Relaxed structures from a DFT study of interstitial O in a stack of monoclinic HfO2(010) between W(110) electrodes with 5.6 more O per nm²

They can include metastable forms and reference structures, such as a clean host or a free molecule. Learned potentials proposed many of the starting structures, and made any amorphous part.

A periodic cell (Hf56O124W75), relaxed in r2SCAN:
255
Lattice="10.59 0 0 -1.6816 10.0883 0 -0.566 0.2273 30.3975" pbc="T T T"
W 2.517 0.909 0.042
W 5.685 6.892 -0.001
W 10.465 0.092 0.126
W 2.67 3.529 0.065
W 0.266 5.52 0.086
W 3.065 8.844 0.068
W 6.403 0.481 2.138
W 4.454 7.886 2.146
W 9.108 1.154 2.218
W 3.965 2.497 2.228
W 6.661 3.167 2.163
W 9.361 3.834 2.21
W 1.459 4.506 2.247
W 4.194 5.189 2.193
W 6.894 5.858 2.169
W -1.001 6.54 2.205
W 1.699 7.189 2.248
W 7.161 8.548 2.183
W -0.718 9.224 2.249
W 1.997 9.882 2.2
W 1.221 1.833 2.263
W 5.172 1.487 4.393
W 7.874 2.153 4.435
W 2.71 3.501 4.436
W 5.433 4.172 4.416
W 8.142 4.85 4.447
W 2.972 6.192 4.416
W 5.678 6.859 4.421
W 8.389 7.533 4.447
W 3.23 8.89 4.415
W 5.931 9.548 4.427
W 10.322 0.136 4.463
W 2.435 0.81 4.451
W -0.021 2.836 4.455
W 0.246 5.515 4.492
W 0.503 8.205 4.456
W 3.921 2.48 6.619
W 6.653 3.173 6.648
W 4.192 5.157 6.637
W 2.041 9.888 6.628
W 6.39 0.455 6.678
W 9.112 1.148 6.704
W 1.215 1.817 6.656
W 9.357 3.836 6.74
W 1.462 4.497 6.671
W 6.918 5.845 6.661
W 1.764 7.206 6.682
W 4.443 7.855 6.671
W 7.163 8.546 6.688
W -0.737 9.195 6.714
W -0.993 6.509 6.761
W 2.425 0.773 8.816
W 5.158 1.551 8.811
W 5.333 4.179 8.783
W 2.929 6.074 8.845
W 5.605 6.898 8.777
W 0.638 8.254 8.761
W 5.877 9.59 8.821
W 10.346 0.155 8.889
W 7.772 2.134 8.899
W 2.676 3.379 8.897
W 0.005 2.851 8.96
W 8.055 4.802 8.989
W 0.387 5.5 8.951
W 8.233 7.497 9.013
W 3.185 8.87 9.021
O -0.46 7.156 10.113
O 4.928 8.312 10.202
O -0.755 4.487 10.305
O 4.716 5.706 10.406
O 8.201 8.953 10.511
O 7.837 0.742 10.59
O -0.252 1.519 10.648
O 7.806 3.37 10.623
O 5.132 0.768 10.714
O 1.827 5.865 10.672
O 7.687 6.217 10.708
O 2.427 0.657 10.842
O 2.055 8.479 10.769
O 3.075 3.329 10.916
Hf 6.534 2.05 11.575
Hf 1.449 2.21 11.635
Hf 5.963 7.136 11.678
Hf 0.715 7.236 11.808
Hf 9.339 0.102 12.02
Hf 8.423 4.804 12.058
Hf 3.18 4.973 12.051
Hf 2.232 10.085 12.146
O 6.037 8.908 12.648
O 6.661 3.866 12.709
O 1.441 3.949 12.75
O 0.639 8.902 12.895
O -0.703 6.233 12.979
O 4.623 6.318 13.006
O 0.126 1.288 13.147
O 5.373 1.28 13.187
O 8.007 1.336 13.155
O 1.973 6.35 13.242
O 7.234 6.271 13.216
O 2.724 1.35 13.274
O 9.371 3.818 13.538
O 3.313 8.876 13.469
O 8.537 8.929 13.494
O 4.048 3.9 13.581
Hf 0.499 4.913 14.246
Hf 5.798 4.913 14.237
Hf 4.986 9.956 14.17
Hf -0.37 10.005 14.274
Hf 8.502 7.223 14.642
Hf 9.335 2.131 14.684
Hf 4.051 2.166 14.708
Hf 3.233 7.228 14.689
O 0.491 3.186 15.336
O 5.8 3.202 15.341
O -0.366 8.239 15.336
O 4.996 8.236 15.284
O 7.925 0.746 15.676
O 2.625 0.76 15.742
O -0.882 5.804 15.736
O 1.773 5.803 15.715
O 7.071 5.8 15.712
O 5.289 0.74 15.78
O -0.028 0.751 15.799
O 4.426 5.818 15.755
O 7.604 8.24 16.143
O 2.308 8.257 16.139
O 3.143 3.207 16.186
O 8.441 3.191 16.158
Hf 6.706 2.13 16.825
Hf 0.556 7.189 16.823
Hf 5.868 7.184 16.822
Hf 1.404 2.15 16.852
Hf 3.143 4.948 17.264
Hf 8.435 4.936 17.25
Hf 2.312 9.99 17.264
Hf 7.599 9.968 17.27
O 1.403 3.895 17.917
O 6.7 3.881 17.91
O 0.568 8.93 17.914
O 5.853 8.93 17.901
O 0.121 1.271 18.306
O 5.418 1.281 18.296
O -0.728 6.319 18.274
O 4.575 6.324 18.28
O 2.769 1.284 18.374
O 8.064 1.272 18.367
O 1.925 6.338 18.36
O 7.22 6.326 18.366
O 9.337 3.881 18.744
O 4.05 3.892 18.753
O 3.215 8.934 18.75
O 8.496 8.926 18.758
Hf 0.487 4.926 19.414
Hf 5.793 4.926 19.415
Hf -0.338 9.972 19.421
Hf 4.957 9.979 19.42
Hf 3.207 7.199 19.845
Hf 4.048 2.15 19.854
Hf 9.342 2.15 19.864
Hf 8.499 7.192 19.859
O 0.488 3.187 20.497
O 5.786 3.195 20.516
O -0.345 8.235 20.501
O 4.961 8.244 20.503
O 2.626 0.74 20.873
O 7.921 0.749 20.895
O 1.777 5.806 20.852
O 7.071 5.813 20.879
O -0.027 0.757 20.994
O 5.275 0.759 20.973
O -0.866 5.798 20.951
O 4.431 5.812 20.95
O 3.117 3.192 21.305
O 8.42 3.197 21.326
O 2.302 8.248 21.332
O 7.613 8.246 21.365
Hf 1.401 2.122 22.014
Hf 6.7 2.137 22.022
Hf 0.571 7.178 21.997
Hf 5.869 7.206 22.011
Hf 3.148 4.933 22.405
Hf 8.441 4.938 22.444
Hf 2.325 9.977 22.449
Hf 7.599 9.977 22.483
O 1.412 3.872 23.059
O 6.712 3.874 23.104
O 0.571 8.911 23.124
O 5.86 8.931 23.134
O 0.119 1.24 23.547
O 2.771 1.28 23.482
O 5.423 1.271 23.513
O -0.722 6.34 23.466
O 1.948 6.332 23.478
O 4.592 6.343 23.47
O 8.056 1.272 23.567
O 7.237 6.333 23.55
O 4.076 3.896 23.852
O 9.341 3.861 23.875
O 3.231 8.921 23.931
O 8.479 8.914 23.999
Hf 0.502 4.927 24.532
Hf 5.813 4.959 24.562
Hf -0.35 9.908 24.589
Hf 4.937 9.951 24.648
Hf 3.978 2.189 24.999
Hf 3.255 7.163 25.024
Hf 9.275 2.159 25.074
Hf 8.517 7.175 25.114
O 0.392 3.217 25.634
O 5.629 3.315 25.747
O 4.943 8.24 25.791
O -0.385 8.265 25.833
O 2.538 0.782 25.95
O 1.853 5.771 25.926
O 7.14 5.773 26.046
O 7.819 0.775 26.104
O -0.801 5.778 26.065
O 4.492 5.805 26.127
O 5.177 0.896 26.278
O 2.947 3.225 26.35
O 8.202 3.261 26.37
O 2.266 8.314 26.391
O -0.196 0.864 26.493
O 7.499 8.264 26.576
Hf 0.766 7.014 27.137
Hf 6.567 2.344 27.242
Hf 5.95 6.994 27.209
Hf 1.223 2.341 27.281
Hf 2.032 10.01 27.434
Hf 3.489 4.715 27.69
Hf 8.839 4.78 27.704
Hf 7.357 9.96 27.664
O -0.522 3.172 28.287
O 2.306 1.048 28.445
O 2.429 6.352 28.398
O 1.913 3.792 28.497
O -0.242 5.941 28.486
O 7.489 1.06 28.638
O 4.797 3.049 28.551
O 7.653 6.346 28.645
O 1.012 8.572 28.607
O 7.294 3.713 28.71
O 5.059 5.78 28.688
O 5.755 8.458 28.689
O -1.815 9.025 29.016
O 3.376 10.254 29.024
W -0.527 2.992 30.273
W -0.098 8.479 30.332
W 5.443 9.811 30.28
W 4.609 1.775 30.352
W 7.451 2.356 30.376
W 4.834 4.395 30.352
W 7.59 5.047 30.375
W 2.391 6.426 30.387
W 7.869 7.674 30.362

A periodic cell (Hf56O125W75), relaxed in HSE06:
256
Lattice="10.59 0 0 -1.6816 10.0883 0 -0.566 0.2273 30.3975" pbc="T T T"
W 2.95 6.194 0.002
W 2.519 0.913 0.052
W 2.668 3.527 0.081
W 0.236 5.539 0.108
W 5.665 6.862 0.052
W 3.063 8.846 0.084
W 10.485 0.12 0.166
W 6.4 0.489 2.151
W 9.108 1.161 2.223
W 3.962 2.501 2.24
W 6.658 3.172 2.161
W 9.355 3.839 2.219
W 4.183 5.19 2.212
W 6.897 5.867 2.167
W -1.007 6.55 2.218
W 4.444 7.886 2.165
W 7.15 8.557 2.19
W 1.992 9.879 2.205
W 1.222 1.836 2.282
W 1.452 4.511 2.252
W 1.691 7.192 2.252
W -0.726 9.224 2.251
W 5.168 1.491 4.395
W 7.872 2.158 4.443
W 2.709 3.508 4.444
W 5.435 4.177 4.416
W 2.967 6.195 4.419
W 5.678 6.863 4.431
W 8.386 7.537 4.448
W 3.225 8.897 4.423
W 5.93 9.552 4.435
W 10.319 0.141 4.471
W 2.431 0.816 4.454
W -0.023 2.842 4.455
W 8.14 4.854 4.451
W 0.242 5.522 4.489
W 0.502 8.21 4.461
W 1.221 1.822 6.647
W 3.929 2.484 6.618
W 6.657 3.179 6.641
W 4.194 5.161 6.64
W 2.047 9.891 6.633
W 6.39 0.455 6.684
W 9.116 1.152 6.712
W 9.361 3.841 6.736
W 1.461 4.502 6.669
W 6.921 5.848 6.657
W 1.765 7.213 6.693
W 4.439 7.858 6.679
W 7.171 8.556 6.692
W -0.732 9.201 6.71
W -0.993 6.516 6.755
W 2.429 0.789 8.805
W 5.175 1.564 8.8
W 5.331 4.198 8.774
W 2.934 6.086 8.843
W 5.611 6.908 8.755
W 0.663 8.263 8.776
W 5.88 9.591 8.807
W 10.38 0.163 8.886
W 7.739 2.15 8.905
W 0.005 2.869 8.943
W 2.668 3.389 8.895
W 8.073 4.792 8.996
W 0.401 5.511 8.964
W 8.266 7.483 8.99
W 3.194 8.93 9.07
O -0.457 7.15 10.085
O 4.974 8.295 10.179
O -0.767 4.468 10.259
O 4.715 5.709 10.311
O 8.189 8.963 10.441
O 7.851 0.749 10.527
O 5.169 0.618 10.644
O -0.243 1.505 10.595
O 7.794 3.357 10.611
O 1.808 5.889 10.633
O 7.681 6.202 10.655
O 1.987 8.484 10.725
O 2.458 0.703 10.805
O 3.051 3.338 10.885
Hf 6.53 2.014 11.593
Hf 1.427 2.201 11.651
Hf 5.954 7.115 11.708
Hf 0.687 7.237 11.842
Hf 7.649 10.141 12.021
Hf 8.405 4.793 12.07
Hf 3.136 4.955 12.062
Hf 2.2 10.076 12.149
O 6.03 8.88 12.622
O 6.635 3.84 12.691
O 1.392 3.982 12.662
O -0.719 6.2 12.928
O 0.61 8.923 12.882
O 4.614 6.287 12.966
O 0.104 1.243 13.087
O 5.322 1.279 13.136
O 7.976 1.293 13.102
O 7.225 6.25 13.175
O 1.964 6.353 13.217
O 2.695 1.357 13.25
O 3.293 8.855 13.444
O 9.345 3.797 13.51
O 8.525 8.913 13.459
O 3.997 3.909 13.583
Hf 4.93 9.946 14.201
Hf 0.493 4.873 14.276
Hf 5.787 4.894 14.263
Hf -0.386 10.038 14.352
Hf 9.335 2.087 14.648
Hf 3.966 2.175 14.748
Hf 3.225 7.207 14.708
Hf 8.493 7.228 14.653
O 0.571 3.049 15.115
O 5.735 3.194 15.349
O 4.982 8.225 15.275
O -0.384 8.256 15.341
O 5.254 0.737 15.729
O 7.882 0.731 15.652
O 2.613 0.791 15.742
O -0.864 5.848 15.651
O 1.808 5.787 15.68
O 7.103 5.799 15.668
O -0.092 0.733 15.792
O 4.467 5.823 15.757
O 8.448 3.137 16.089
O 2.284 8.247 16.107
O 7.593 8.253 16.129
O 3.048 3.276 16.183
Hf 6.704 2.128 16.815
Hf 0.569 7.144 16.822
Hf 5.928 7.161 16.828
Hf 1.282 2.463 17.014
Hf 2.267 9.978 17.248
O 0.083 4.109 17.344
Hf 8.641 4.81 17.268
Hf 7.596 9.972 17.287
Hf 3.244 4.942 17.352
O 6.835 3.866 17.846
O 0.579 8.884 17.918
O 5.869 8.914 17.91
O 5.413 1.245 18.257
O 1.963 6.292 18.303
O 4.638 6.313 18.31
O 7.281 6.315 18.343
O -0.706 6.376 18.311
O 2.775 1.207 18.377
O 0.09 1.304 18.354
O 8.046 1.262 18.371
O 2.04 3.668 18.554
O 4.413 3.832 18.579
O 3.225 8.903 18.726
O 8.515 8.934 18.753
O 9.064 3.988 19.111
Hf 0.484 4.795 19.321
Hf 5.958 4.902 19.367
Hf -0.333 9.974 19.401
Hf 4.927 9.969 19.403
Hf 4.021 2.225 19.773
Hf 3.227 7.183 19.838
Hf 8.556 7.171 19.838
Hf 9.284 2.142 19.922
O 5.842 3.194 20.516
O -0.34 8.256 20.521
O 4.939 8.254 20.531
O 0.415 3.163 20.566
O 1.81 5.813 20.828
O 7.885 0.738 20.915
O 2.596 0.755 20.894
O 5.229 0.796 20.947
O 4.477 5.801 20.948
O 7.133 5.815 20.906
O -0.041 0.741 21.031
O -0.821 5.819 21.003
O 3.13 3.2 21.297
O 2.307 8.249 21.323
O 7.603 8.248 21.357
O 8.445 3.111 21.502
Hf 1.396 2.121 22.004
Hf 6.678 2.143 22.03
Hf 0.592 7.162 21.963
Hf 5.891 7.198 21.986
Hf 3.162 4.937 22.372
Hf 8.468 4.934 22.437
Hf 2.318 9.982 22.413
Hf 7.601 9.96 22.477
O 1.439 3.872 23.075
O 6.713 3.88 23.129
O 0.6 8.899 23.132
O 5.882 8.898 23.171
O 2.785 1.268 23.509
O 5.431 1.259 23.539
O -0.695 6.344 23.506
O 1.971 6.324 23.488
O 4.611 6.348 23.488
O 0.133 1.24 23.582
O 8.063 1.235 23.611
O 7.262 6.322 23.569
O 4.093 3.902 23.863
O 9.362 3.886 23.928
O 3.256 8.926 23.941
O 8.515 8.913 24.009
Hf 0.534 4.932 24.529
Hf 5.824 4.963 24.553
Hf -0.314 9.902 24.57
Hf 4.96 9.938 24.636
Hf 4 2.199 24.989
Hf 3.27 7.171 25.012
Hf 9.304 2.178 25.052
Hf 8.548 7.172 25.096
O 0.417 3.232 25.664
O 5.646 3.33 25.78
O 1.871 5.792 25.949
O -0.376 8.277 25.859
O 4.939 8.261 25.871
O 2.545 0.794 25.983
O 7.827 0.791 26.135
O -0.78 5.789 26.101
O 4.505 5.822 26.15
O 7.144 5.801 26.061
O 5.185 0.922 26.321
O 2.98 3.234 26.374
O 8.232 3.26 26.403
O 2.267 8.323 26.413
O -0.173 0.895 26.522
O 7.494 8.287 26.596
Hf 0.77 7.028 27.139
Hf 6.6 2.338 27.231
Hf 5.972 6.987 27.206
Hf 1.276 2.345 27.27
Hf 2.057 10.017 27.439
Hf 7.403 9.995 27.631
Hf 3.491 4.741 27.695
Hf 8.882 4.772 27.72
O -0.486 3.176 28.323
O 2.417 6.351 28.434
O 2.352 1.061 28.483
O 1.941 3.785 28.518
O -0.239 5.982 28.516
O 4.811 3.063 28.629
O 7.686 6.318 28.649
O 7.513 1.034 28.663
O 7.319 3.697 28.746
O 5.059 5.791 28.709
O 1.039 8.589 28.659
O 6.004 8.355 28.92
O -1.812 9.064 29.024
O 3.424 10.24 29.066
W -0.507 3.004 30.274
W 7.804 7.696 30.272
W -0.125 8.483 30.324
W 5.407 9.834 30.316
W 4.599 1.762 30.361
W 7.48 2.348 30.373
W 4.828 4.39 30.363
W 7.603 5.059 30.377
